Relaxed point defects in Tl2TeO3 (P21/c)

Each is one defect in a periodic cell, named by the atoms that it adds and removes. Nearby atoms may have rearranged, and its site needn't be the most stable one. Unless it was free, the lattice is the bulk crystal's, which may come from another functional.

One interstitial Cl atom (ClO24Te8Tl16, charge -1), loosely relaxed in r2SCAN+rVV10:
49
Lattice="0 -9.6473 0 8.8756 -4.8237 0.1479 -4.0824 0 10.9576" pbc="T T T"
Cl 1.641 -5.99 0.731
Te 5.54 -8.302 0.791
Te 5.325 -3.723 0.819
O 5.194 -11.481 0.877
O 5.504 -6.442 0.867
Tl 8.317 -6.008 1.343
O 6.911 -13.57 1.837
Tl 7.831 -10.99 1.795
O 7.135 -8.432 1.793
O 4.344 -8.638 2.203
Tl 1.842 -8.516 2.244
O 4.159 -4.017 2.257
Tl 1.696 -3.645 2.39
Tl 4.84 -10.87 3.411
O 2.471 -11.032 3.494
Tl 4.791 -6.097 3.492
O 2.397 -6.361 3.594
O -0.312 -1.342 3.842
O -0.352 -6.276 4.148
Tl 7.317 -8.34 4.31
Tl 7.287 -13.406 4.39
Te 1.257 -10.804 4.896
O 1.262 -8.938 4.882
Te 1.278 -6.115 5.075
O 1.336 -4.225 5.083
Te 3.661 -3.616 6.332
O 3.505 -10.353 6.404
Te 3.594 -8.476 6.359
O 3.702 -5.495 6.501
Tl 6.381 -10.759 6.589
Tl -2.511 -1.193 6.744
O 5.292 -12.983 7.25
O 5.233 -8.272 7.268
Tl 0.039 -3.427 7.394
Tl -0.05 -8.51 7.507
O 2.473 -8.223 7.842
O 2.527 -3.298 7.795
O 0.567 -5.827 8.173
O -2.16 -5.68 8.778
O 0.442 -10.653 8.891
Tl 2.931 -5.917 8.925
Tl 2.905 -10.757 9.07
O -2.372 -0.958 9.179
Tl -3.384 -8.25 9.641
Te -0.553 -5.916 9.73
Tl -3.461 -3.619 9.716
O -0.611 -7.799 9.849
O -0.952 -3.076 10.241
Te -0.827 -10.855 10.264

One interstitial Cl atom (ClO24Te8Tl16, charge +1), loosely relaxed in r2SCAN+rVV10:
49
Lattice="0 -9.6473 0 8.8756 -4.8237 0.1479 -4.0824 0 10.9576" pbc="T T T"
Cl 0.665 -6.104 0.563
O 5.743 -11.41 0.753
Te 5.585 -3.668 0.789
Te 5.581 -8.408 0.853
O 5.78 -6.561 1.023
Tl 8.397 -6.06 1.414
O 7.219 -13.312 1.847
O 7.167 -8.837 1.888
Tl 7.514 -11.032 2.121
Tl 1.887 -8.544 2.136
Tl 1.905 -3.646 2.121
O 4.393 -8.672 2.273
O 4.452 -3.835 2.259
O 2.4 -11.067 3.419
O 2.313 -6.295 3.386
Tl 4.776 -6.099 3.531
Tl 4.71 -10.882 3.626
O -0.35 -1.417 3.83
O -0.501 -6.401 3.943
Tl -1.558 -3.534 4.321
Tl -1.612 -8.737 4.356
O 1.046 -4.168 4.729
Te 1.191 -6.03 4.849
Te 1.23 -10.844 4.873
O 1.19 -8.974 4.863
O 3.566 -10.331 6.157
Te 3.583 -8.449 6.235
O 3.267 -5.508 6.222
Te 3.516 -3.637 6.232
Tl 6.388 -10.858 6.727
Tl -2.429 -1.252 6.809
O 5.201 -13.221 7.064
O 5.206 -8.276 7.188
Tl -0.008 -8.383 7.566
Tl 0.017 -3.556 7.6
O 2.458 -8.248 7.723
O 2.478 -3.324 7.761
O 0.599 -5.771 8.722
O 0.474 -10.594 8.808
Tl 2.983 -5.976 8.884
Tl 2.948 -10.736 8.958
O -2.141 -5.8 8.963
O -2.287 -1.199 9.286
Tl -3.454 -8.445 9.5
Tl -3.52 -3.591 9.604
Te -0.664 -6.007 10.102
O -0.6 -7.882 10.185
Te -0.676 -10.866 10.261
O -0.482 -3.09 10.361

One interstitial Cl atom (ClO24Te8Tl16, atomic moments summing to 0.9 μB), loosely relaxed in r2SCAN+rVV10:
49
Lattice="0 -9.6473 0 8.8756 -4.8237 0.1479 -4.0824 0 10.9576" pbc="T T T"
O 5.526 -11.481 0.641
Cl 0.82 -6.097 0.613
Te 5.561 -8.381 0.802
Te 5.517 -3.723 0.755
O 5.604 -6.519 0.919
Tl 8.386 -6.089 1.396
O 7.15 -13.449 1.753
O 7.189 -8.59 1.789
Tl 7.531 -10.977 2.132
O 4.405 -8.688 2.25
Tl 1.884 -8.538 2.194
O 4.388 -3.882 2.244
Tl 1.861 -3.7 2.238
O 2.401 -11.083 3.443
O 2.37 -6.293 3.469
Tl 4.816 -6.09 3.52
Tl 4.728 -10.912 3.565
O -0.344 -1.42 3.852
O -0.383 -6.389 4.135
Tl -1.572 -8.688 4.294
Tl -1.547 -3.55 4.267
Te 1.237 -10.844 4.888
O 1.205 -8.976 4.878
O 1.18 -4.195 4.934
Te 1.292 -6.068 4.982
O 3.547 -10.353 6.226
Te 3.586 -8.472 6.268
O 3.543 -5.505 6.346
Te 3.596 -3.624 6.287
Tl 6.415 -10.829 6.66
Tl -2.483 -1.227 6.754
O 5.27 -13.078 7.132
O 5.223 -8.28 7.185
Tl 0.02 -3.534 7.525
Tl -0.023 -8.437 7.563
O 2.467 -8.252 7.759
O 2.512 -3.342 7.793
O 0.574 -5.795 8.602
O 0.458 -10.645 8.819
Tl 2.969 -5.972 8.935
O -2.176 -5.773 8.878
Tl 2.93 -10.758 9.049
O -2.314 -1.113 9.202
Tl -3.447 -8.422 9.551
Tl -3.485 -3.593 9.617
Te -0.684 -5.99 10.003
O -0.689 -7.874 10.071
Te -0.737 -10.907 10.247
O -0.735 -3.141 10.253
